Relaxed point defects in Zn4Se3S (R3m)

Each is one defect in a periodic cell, named by the atoms that it adds and removes. Nearby atoms may have rearranged, and its site needn't be the most stable one. Unless it was free, the lattice is the bulk crystal's, which may come from another functional.

One interstitial Ar atom (ArS7Se21Zn28), loosely relaxed in r2SCAN:
57
Lattice="-9.8931 3.4271 0 -1.9786 10.2812 0 -1.9786 -1.1424 -12.9302" pbc="T T T"
Zn -9.863 5.75 -12.921
S -7.917 10.566 -10.935
S -3.639 2.417 -10.661
S -8.113 2.526 -10.612
S -5.77 5.351 -10.634
S -9.958 5.543 -10.581
Ar -7.69 7.786 -10.584
S -4.105 9.004 -10.638
S -11.787 9.213 -10.609
Zn -5.798 3.052 -10.004
Zn -3.872 0.167 -9.933
Zn -10.163 3.314 -9.88
Zn -3.962 6.727 -9.911
Zn -11.696 6.986 -9.867
Zn -9.953 10.529 -9.909
Zn -7.845 5.561 -9.585
Se -5.92 3.298 -7.511
Se -3.953 6.796 -7.479
Se -9.882 10.204 -7.464
Se -5.938 10.206 -7.487
Se -9.917 3.341 -7.426
Se -1.952 3.371 -7.436
Se -7.893 6.651 -7.391
Zn -3.965 4.507 -6.686
Zn -1.985 1.072 -6.601
Zn -9.86 7.912 -6.611
Zn -5.921 7.917 -6.643
Zn -11.859 11.334 -6.59
Zn -7.908 11.323 -6.598
Zn -7.883 4.38 -6.518
Se -3.946 4.64 -4.261
Se -1.961 1.137 -4.167
Se -9.844 7.993 -4.156
Se -5.934 8.011 -4.188
Se -11.885 11.432 -4.152
Se -7.908 11.394 -4.161
Se -7.89 4.51 -4.109
Zn -3.947 2.357 -3.484
Zn -5.916 5.731 -3.353
Zn -9.866 5.7 -3.322
Zn -1.942 5.714 -3.349
Zn -3.971 9.146 -3.273
Zn -9.876 12.514 -3.28
Zn -7.876 9.134 -3.237
Se -3.95 2.57 -1.097
Se -9.861 5.736 -0.88
Se -5.932 5.802 -0.91
Se -1.934 5.793 -0.903
Se -7.833 9.217 -0.783
Se -4.035 9.217 -0.815
Se -9.869 12.608 -0.846
Zn -1.927 3.509 -0.054
Zn -5.927 10.659 -0.102
Zn -0.011 0.01 -0.043
Zn -5.932 3.535 -0.007
Zn -3.941 6.874 -0.029
Zn -9.845 10.329 -0.007

One interstitial Ar atom (ArS7Se21Zn28, charge +2), loosely relaxed in r2SCAN:
57
Lattice="-9.8931 3.4271 0 -1.9786 10.2812 0 -1.9786 -1.1424 -12.9302" pbc="T T T"
Zn -8.002 2.298 -12.927
Zn -6.082 5.702 -12.885
Zn -9.962 5.754 -12.922
Zn -7.983 9.131 -12.908
Zn -4.078 2.227 -12.822
S -7.967 2.298 -10.621
S -5.994 5.712 -10.59
S -9.938 5.751 -10.613
S -11.909 9.147 -10.619
S -7.919 9.124 -10.618
S -3.979 9.134 -10.626
S -4.005 2.273 -10.528
Zn -9.93 3.472 -9.98
Zn -4.008 6.844 -9.962
Zn -9.888 10.277 -10.042
Zn -3.963 -0.021 -9.922
Zn -5.986 3.429 -9.908
Zn -11.912 6.869 -9.916
Zn -7.946 6.852 -9.916
Se -9.748 10.254 -7.605
Se -9.893 3.463 -7.522
Se -1.968 3.452 -7.455
Se -7.862 6.812 -7.464
Se -3.978 6.859 -7.487
Se -5.912 10.282 -7.469
Se -5.926 3.456 -7.45
Zn -11.778 11.359 -7.245
Zn -9.826 7.976 -6.772
Zn -5.869 1.188 -6.665
Zn -1.986 1.168 -6.667
Zn -7.906 4.547 -6.604
Zn -3.927 4.588 -6.647
Zn -5.934 8.033 -6.635
Ar -2.624 8.978 -4.588
Se -9.76 8.073 -4.284
Se -10.966 10.118 -4.298
Se -2.126 1.394 -4.174
Se -4.221 4.598 -4.192
Se -5.932 7.965 -4.173
Se -7.8 11.423 -4.213
Se -8.075 4.502 -4.143
Zn -6.155 5.707 -3.251
Zn -7.83 9.172 -3.296
Zn -4.069 2.436 -3.213
Zn -10.004 5.635 -3.186
Zn -9.699 12.437 -3.232
Zn -4.68 9.645 -3.029
Zn -2.568 5.601 -2.903
Se -7.98 9.158 -0.883
Se -9.989 12.565 -0.87
Se -4.054 2.283 -0.819
Se -6.046 5.719 -0.849
Se -9.991 5.763 -0.812
Se -4.015 9.142 -0.832
Se -2.088 5.678 -0.642
Zn -0.063 0.051 -0.006
Zn -9.931 10.298 -0.002

One interstitial Ar atom (ArS7Se21Zn28, charge -2), loosely relaxed in r2SCAN:
57
Lattice="-9.8931 3.4271 0 -1.9786 10.2812 0 -1.9786 -1.1424 -12.9302" pbc="T T T"
Zn -7.964 2.356 -12.854
S -6.871 5.196 -10.962
S -1.893 -0.475 -10.874
S -4.096 2.329 -10.719
S -10.033 5.818 -10.653
S -11.653 9.087 -10.671
S -7.946 2.206 -10.594
S -7.883 9.189 -10.631
Zn -3.931 0.146 -10.029
Zn -9.759 3.5 -10.031
Zn -12.015 6.789 -10.027
Zn -8.09 6.906 -10.022
Zn -9.846 10.322 -9.977
Ar -5.254 7.5 -9.859
Zn -5.3 4.127 -9.71
Zn -3.553 5.561 -9.18
Se -9.892 3.442 -7.521
Se -1.98 3.4 -7.47
Se -7.889 6.866 -7.516
Se -9.871 10.267 -7.473
Se -5.932 10.277 -7.529
Se -5.954 3.384 -7.383
Se -3.806 6.863 -7.071
Zn -1.975 1.108 -6.658
Zn -7.923 4.57 -6.688
Zn -9.88 7.982 -6.675
Zn -5.902 8.009 -6.641
Zn -7.901 11.386 -6.619
Zn -3.976 4.486 -6.503
Zn -11.722 11.515 -6.528
Se -7.98 4.578 -4.251
Se -2.014 1.137 -4.204
Se -5.958 8.024 -4.185
Se -9.919 8.064 -4.222
Se -7.926 11.423 -4.162
Se -3.961 4.547 -4.074
Se -11.845 11.479 -4.09
Zn -6.003 5.705 -3.431
Zn -9.932 5.773 -3.432
Zn -7.883 2.336 -3.284
Zn -3.972 2.261 -3.285
Zn -1.989 5.751 -3.288
Zn -7.924 9.144 -3.303
Zn -3.973 9.152 -3.299
Se -6.074 5.694 -1.048
Se -9.969 5.817 -1.041
Se -4.036 2.301 -0.874
Se -2.044 5.772 -0.852
Se -7.961 9.161 -0.887
Se -3.997 9.167 -0.865
Se -9.922 12.619 -0.872
Zn -2.037 3.45 -0.073
Zn -9.918 3.546 -0.102
Zn -4.107 6.849 -0.065
Zn -7.977 6.853 -0.039
Zn -9.939 10.337 -0.016
Zn -5.979 10.308 -0.01

One interstitial Ar atom (ArS7Se21Zn28, charge -1, atomic moments summing to 0.6 μB), loosely relaxed in r2SCAN:
57
Lattice="-9.8931 3.4271 0 -1.9786 10.2812 0 -1.9786 -1.1424 -12.9302" pbc="T T T"
Zn -9.901 5.719 -12.924
Zn -5.883 5.723 -12.929
S -7.908 10.407 -10.924
S -5.667 5.388 -10.652
Ar -7.765 7.565 -10.731
S -3.725 2.375 -10.646
S -8.082 2.455 -10.627
S -10.058 5.532 -10.632
S -4.061 9.001 -10.628
S -11.765 9.178 -10.611
Zn -5.829 3.149 -9.973
Zn -3.873 0.103 -9.933
Zn -10.112 3.343 -9.882
Zn -3.92 6.729 -9.922
Zn -11.756 6.937 -9.892
Zn -9.928 10.464 -9.906
Zn -7.867 5.251 -9.441
Se -5.885 3.324 -7.475
Se -3.955 6.825 -7.467
Se -5.92 10.256 -7.477
Se -9.939 3.369 -7.415
Se -1.939 3.42 -7.435
Se -7.893 6.856 -7.392
Se -9.892 10.27 -7.449
Zn -7.886 4.527 -6.687
Zn -3.946 4.538 -6.664
Zn -1.982 1.128 -6.604
Zn -9.854 7.988 -6.585
Zn -5.918 7.978 -6.6
Zn -11.876 11.378 -6.585
Zn -7.895 11.355 -6.589
Se -1.963 1.158 -4.169
Se -7.887 4.551 -4.2
Se -3.955 4.654 -4.235
Se -9.866 8.016 -4.133
Se -5.917 8.032 -4.148
Se -11.874 11.446 -4.145
Se -7.911 11.421 -4.149
Zn -3.941 2.371 -3.458
Zn -7.902 2.296 -3.303
Zn -9.853 5.708 -3.349
Zn -5.935 5.741 -3.328
Zn -1.958 5.728 -3.334
Zn -7.887 9.15 -3.255
Zn -3.949 9.166 -3.272
Se -3.944 2.519 -1.071
Se -9.885 5.712 -0.911
Se -5.923 5.792 -0.885
Se -1.922 5.767 -0.908
Se -9.875 12.606 -0.862
Se -7.852 9.192 -0.811
Se -4.012 9.2 -0.83
Zn -5.934 10.58 -0.088
Zn -0.009 0.008 -0.024
Zn -5.922 3.504 -0.011
Zn -1.933 3.487 -0.039
Zn -9.846 10.322 -0.007

One interstitial Ar atom (ArS7Se21Zn28, charge +1, atomic moments summing to 0.7 μB), loosely relaxed in r2SCAN:
57
Lattice="-9.8931 3.4271 0 -1.9786 10.2812 0 -1.9786 -1.1424 -12.9302" pbc="T T T"
Zn -2 -1.111 -12.926
Zn -7.971 2.295 -12.909
Zn -4.008 2.293 -12.9
Zn -9.947 5.735 -12.914
Zn -7.954 9.134 -12.924
Zn -11.92 9.151 -12.919
S -7.929 2.277 -10.599
S -3.964 2.276 -10.583
S -9.909 5.71 -10.598
S -5.955 5.69 -10.621
S -11.887 9.137 -10.608
S -7.884 9.103 -10.63
S -3.968 9.123 -10.612
Zn -9.854 10.252 -10.027
Zn -3.949 -0.013 -9.91
Zn -9.905 3.426 -9.924
Zn -5.938 3.41 -9.905
Zn -7.917 6.827 -9.913
Zn -3.983 6.833 -9.937
Zn -11.874 6.854 -9.913
Se -9.679 10.148 -7.603
Se -9.871 3.389 -7.474
Se -1.97 3.423 -7.459
Se -7.891 6.774 -7.455
Se -3.941 6.832 -7.489
Se -5.909 3.391 -7.447
Se -5.883 10.248 -7.448
Zn -11.654 11.263 -6.962
Zn -5.853 1.121 -6.593
Zn -1.966 1.164 -6.612
Zn -7.892 4.499 -6.618
Zn -3.944 4.564 -6.635
Zn -9.854 7.92 -6.621
Zn -5.96 7.968 -6.616
Ar -3.429 8.847 -4.969
Se -11.05 10.88 -4.394
Se -7.991 4.509 -4.162
Se -4.102 4.759 -4.183
Se -9.97 7.865 -4.167
Se -2.141 1.398 -4.102
Se -6.237 8.012 -4.121
Se -7.809 11.446 -4.137
Zn -8.162 9.173 -3.275
Zn -7.807 2.297 -3.239
Zn -4.052 2.564 -3.231
Zn -9.92 5.613 -3.222
Zn -2.065 5.567 -3.223
Zn -6.1 5.759 -3.242
Zn -4.877 9.665 -2.992
Se -3.989 9.142 -0.862
Se -4.015 2.306 -0.823
Se -9.946 5.726 -0.82
Se -6.01 5.72 -0.832
Se -2.03 5.711 -0.83
Se -7.983 9.156 -0.849
Se -9.94 12.571 -0.84
Zn -4.023 6.832 -0.012
